Relaxed crystal structures

InNbO3 (Fd-3m), relaxed in r2SCAN:
{"group": "Fd-3m", "origin": 2, "cell": {"a": 10.575}, "sites": [["Nb", "16c", 0, 0, 0], ["In", "16d", 0.5, 0.5, 0.5], ["O", "48f", 0.3136, 0.125, 0.125]]}

InTaO3 (Fd-3m), relaxed in r2SCAN:
{"group": "Fd-3m", "origin": 2, "cell": {"a": 10.582}, "sites": [["Ta", "16c", 0, 0, 0], ["In", "16d", 0.5, 0.5, 0.5], ["O", "48f", 0.3129, 0.125, 0.125]]}

InNb2O6 (P42/mnm), relaxed in r2SCAN:
{"group": "P4_2/mnm", "cell": {"a": 4.806, "c": 9.443}, "sites": [["In", "2a", 0, 0, 0], ["Nb", "4e", 0, 0, 0.3388], ["O", "4f", 0.3053, 0.3053, 0], ["O", "8j", 0.2917, 0.2917, 0.3221]]}

In2Nb4O11 (R-3c), relaxed in r2SCAN:
{"group": "R-3c", "cell": {"a": 6.336, "c": 37.075}, "sites": [["Nb", "18e", 0.357, 0, 0.25], ["Nb", "6b", 0, 0, 0], ["In", "12c", 0, 0, 0.3341], ["O", "18e", 0.7585, 0, 0.25], ["O", "12c", 0, 0, 0.0942], ["O", "36f", 0.4433, 0.0613, 0.3013]]}

In2Ta4O11 (R-3c), relaxed in r2SCAN:
{"group": "R-3c", "cell": {"a": 6.322, "c": 37.148}, "sites": [["Ta", "18e", 0.3595, 0, 0.25], ["Ta", "6b", 0, 0, 0], ["In", "12c", 0, 0, 0.3323], ["O", "18e", 0.7563, 0, 0.25], ["O", "12c", 0, 0, 0.0937], ["O", "36f", 0.4445, 0.0613, 0.3012]]}

K2Ta4O11 (R-3c), no spin, relaxed in r2SCAN:
{"group": "R-3c", "cell": {"a": 6.285, "c": 36.966}, "sites": [["Ta", "18e", 0.3654, 0, 0.25], ["Ta", "6b", 0, 0, 0], ["K", "12c", 0, 0, 0.3259], ["O", "18e", 0.7549, 0, 0.25], ["O", "12c", 0, 0, 0.0935], ["O", "36f", 0.4338, 0.0618, 0.3017]]}

In5Nb11O30 (R3m), relaxed in r2SCAN:
{"group": "R3m", "cell": {"a": 7.545, "c": 41.654}, "sites": [["Nb", "9b", 0.505, 0.495, 0.095], ["Nb", "9b", 0.5064, 0.4936, 0.9976], ["Nb", "9b", 0.501, 0.499, 0.9085], ["Nb", "3a", 0, 0, 0.5017], ["Nb", "3a", 0, 0, 0.379], ["In", "9b", 0.8231, 0.1769, 0.1761], ["In", "3a", 0, 0, 0.9325], ["In", "3a", 0, 0, 0.0495], ["O", "9b", 0.4556, 0.5444, 0.1372], ["O", "9b", 0.2193, 0.7807, 0.0814], ["O", "9b", 0.7925, 0.2075, 0.0985], ["O", "9b", 0.5049, 0.4951, 0.0457], ["O", "9b", 0.2205, 0.7795, 0.009], ["O", "9b", 0.7935, 0.2065, 0.9947], ["O", "9b", 0.4693, 0.5307, 0.953], ["O", "9b", 0.2098, 0.7902, 0.8972], ["O", "9b", 0.7912, 0.2088, 0.9125], ["O", "9b", 0.5399, 0.4601, 0.8592]]}

InNbO3 (P1), no spin, relaxed in r2SCAN:
{"group": "P1", "cell": {"a": 7.561, "b": 7.553, "c": 7.527, "alpha": 59.42, "beta": 120.32, "gamma": 120.28}, "sites": [["Nb", "1a", 0.01, 0.008, 0.004], ["Nb", "1a", -0.0198, 0.4985, -0.0076], ["Nb", "1a", 0.5006, 0.5279, 0.012], ["Nb", "1a", 0.007, 0.5127, 0.5015], ["In", "1a", 0.4651, 0.5704, 0.4707], ["In", "1a", 0.5411, 0.115, 0.606], ["In", "1a", -0.0229, -0.0282, 0.493], ["In", "1a", 0.5078, 0.0417, 0.0567], ["O", "1a", 0.6832, 0.4432, 0.3138], ["O", "1a", 0.3052, 0.5649, 0.6891], ["O", "1a", 0.905, 0.2014, 0.6877], ["O", "1a", 0.0376, 0.8221, 0.3096], ["O", "1a", 0.0608, 0.8281, 0.9411], ["O", "1a", 0.9363, 0.2037, 0.0623], ["O", "1a", 0.3091, 0.5663, 0.0682], ["O", "1a", 0.6852, 0.4381, 0.9497], ["O", "1a", 0.3059, 0.1976, 0.0563], ["O", "1a", 0.68, 0.8244, 0.9282], ["O", "1a", 0.947, 0.5855, 0.6915], ["O", "1a", 0.0763, 0.4666, 0.3167]]}

In2Ti5O12 (C2/m), relaxed in r2SCAN:
{"group": "I2/m", "cell": {"a": 10.256, "b": 9.024, "c": 10.439, "beta": 91.7}, "sites": [["In", "4g", 0, 0.2327, 0], ["In", "4i", 0.352, 0, 0.1601], ["Ti", "8j", 0.3573, 0.3319, 0.1727], ["Ti", "4i", 0.8292, 0, 0.362], ["Ti", "8j", 0.8253, 0.3363, 0.3559], ["O", "4i", 0.1485, 0, 0.2156], ["O", "8j", 0.1516, 0.3193, 0.2046], ["O", "4i", 0.796, 0, 0.1559], ["O", "8j", 0.7932, 0.3371, 0.1623], ["O", "4i", 0.5534, 0, 0.147], ["O", "8j", 0.5418, 0.3329, 0.1605], ["O", "4i", 0.8308, 0, 0.5383], ["O", "8j", 0.8245, 0.3149, 0.5343]]}

InO (I4/mmm), relaxed in revTPSS:
{"group": "I4/mmm", "cell": {"a": 3.931, "c": 9.511}, "sites": [["In", "4e", 0, 0, 0.1453], ["O", "4d", 0, 0.5, 0.25]]}

InO (I4/mmm), relaxed in r2SCAN:
{"group": "I4/mmm", "cell": {"a": 3.91, "c": 9.512}, "sites": [["In", "4e", 0, 0, 0.1456], ["O", "4d", 0, 0.5, 0.25]]}

InSnO2 (I4/mmm), relaxed in r2SCAN:
{"group": "I4/mmm", "cell": {"a": 3.855, "c": 19.526}, "sites": [["In", "4e", 0, 0, 0.0711], ["Sn", "4e", 0, 0, 0.3188], ["O", "8g", 0, 0.5, 0.1236]]}

InTi2O5 (C2/m), relaxed in revTPSS:
{"group": "C2/m", "cell": {"a": 9.924, "b": 3.726, "c": 10.931, "beta": 90.1}, "sites": [["Ti", "4i", 0.919, 0, 0.1154], ["Ti", "4i", 0.1953, 0, 0.2245], ["In", "4i", 0.88, 0, 0.4357], ["O", "4i", 0.1049, 0, 0.0623], ["O", "4i", 0.7448, 0, 0.2239], ["O", "4i", 0.3732, 0, 0.125], ["O", "4i", 0.0165, 0, 0.2727], ["O", "4i", 0.2727, 0, 0.3977]]}

In2Ti5O12 (C2/m), relaxed in revTPSS:
{"group": "C2/m", "cell": {"a": 9.958, "b": 3.739, "c": 25.44, "beta": 92.76}, "sites": [["Ti", "4i", 0.087, 0, 0.0498], ["Ti", "4i", 0.8162, 0, 0.096], ["Ti", "4i", 0.2388, 0, 0.3326], ["Ti", "4i", 0.9676, 0, 0.3785], ["Ti", "4i", 0.1387, 0, 0.4783], ["In", "4i", 0.1442, 0, 0.1869], ["In", "4i", 0.9107, 0, 0.2416], ["O", "4i", 0.8983, 0, 0.0265], ["O", "4i", 0.267, 0, 0.0959], ["O", "4i", 0.6329, 0, 0.054], ["O", "4i", 0.9974, 0, 0.1171], ["O", "4i", 0.7487, 0, 0.1706], ["O", "4i", 0.3062, 0, 0.258], ["O", "4i", 0.0579, 0, 0.3115], ["O", "4i", 0.7876, 0, 0.3326], ["O", "4i", 0.4223, 0, 0.374], ["O", "4i", 0.157, 0, 0.4024], ["O", "4i", 0.9512, 0, 0.4541], ["O", "4i", 0.6787, 0, 0.4837]]}

InTi2O5 (P2/m), relaxed in revTPSS:
{"group": "P2/m", "cell": {"a": 6.62, "b": 5.908, "c": 10.919, "beta": 92.8}, "sites": [["In", "2m", 0.0072, 0, 0.3747], ["In", "2n", 0.4169, 0.5, 0.3847], ["Ti", "2m", 0.2721, 0, 0.8618], ["Ti", "2n", 0.2303, 0.5, 0.834], ["Ti", "4o", 0.2448, 0.2478, 0.1471], ["O", "2m", 0.0557, 0, 0.1378], ["O", "2m", 0.4465, 0, 0.1486], ["O", "2n", 0.0572, 0.5, 0.1347], ["O", "2n", 0.4553, 0.5, 0.1811], ["O", "4o", 0.217, 0.2375, 0.7314], ["O", "4o", 0.2307, 0.2395, 0.3208], ["O", "4o", 0.2685, 0.2603, 0.9657]]}

InTi2O5 (C2/m), relaxed in r2SCAN:
{"group": "C2/m", "cell": {"a": 9.909, "b": 3.702, "c": 10.947, "beta": 90.07}, "sites": [["Ti", "4i", 0.9181, 0, 0.1143], ["Ti", "4i", 0.1938, 0, 0.2251], ["In", "4i", 0.8802, 0, 0.4347], ["O", "4i", 0.1036, 0, 0.0629], ["O", "4i", 0.7437, 0, 0.2237], ["O", "4i", 0.3713, 0, 0.1241], ["O", "4i", 0.015, 0, 0.2716], ["O", "4i", 0.2725, 0, 0.3973]]}
